Computed properties of NbVReMoB4 (Amm2)

This crystal was derived from NbVMo2B4 (Amm2; itself a constructed crystal) by making a 2 + 2 superlattice of Mo and Re (100) planes (on the ordered crystal's own axes).

How was it computed?
r2SCAN: meta-GGA DFT (VASP), gave the structure
PET-OMAD-S: machine-learned potential, relaxed for itself

Computing times, on virtual CPUs of a shared AMD EPYC server
Method | k-points | One run
r2SCAN (VASP) | 11×11×3 | 4.3 min on 16 CPUs
PET-OMAD-S | n/a | under 1 s on 1 CPU
One run is the wall time to compute the 16-atom cell from scratch, at fixed geometry with those k-points, plus any analysis of its bands, orbitals and charges, which differs between methods.

The density of states is a broadened average over interpolated bands, and can be 20% or more from the value at the Fermi level itself.

Where are the atoms?
The crystal is orthorhombic (Amm2). Its primitive cell in extended XYZ format, in Å:
16
Lattice="3.1518 0 0 -1.5759 4.2016 0 0 0 12.2596" pbc="T T T"
B 0 2.455 0.022
B 0 2.455 6.108
B 0 2.503 3.065
B 0 2.493 9.195
B 0 3.506 1.58
B 0 3.491 7.71
B 0 3.506 4.55
B 0 3.491 10.68
V 1.576 4.163 3.065
V 1.576 4.185 9.195
Nb 1.576 4.192 0.013
Nb 1.576 4.192 6.117
Re 1.576 1.737 1.614
Re 1.576 1.737 4.516
Mo 1.576 1.747 7.686
Mo 1.576 1.747 10.703

What is known of its stability?
At 0 K, PET-OMAD-S finds no imaginary vibration in a supercell of 64 atoms.

What does the calculation predict?
Property | Method and value
Formation energy (eV/atom) | r2SCAN gives −0.626, PET-OMAD-S gives −0.644
Volume per atom (Å³) | r2SCAN gives 10.15, PET-OMAD-S gives 10.00
Bulk modulus (GPa) | PET-OMAD-S gives 274
Density of states within 0.4 eV of E_F (states/eV per atom) | r2SCAN gives 0.41

It has no band gap in r2SCAN, and the states at the Fermi level are mainly V d, Re d and Mo d.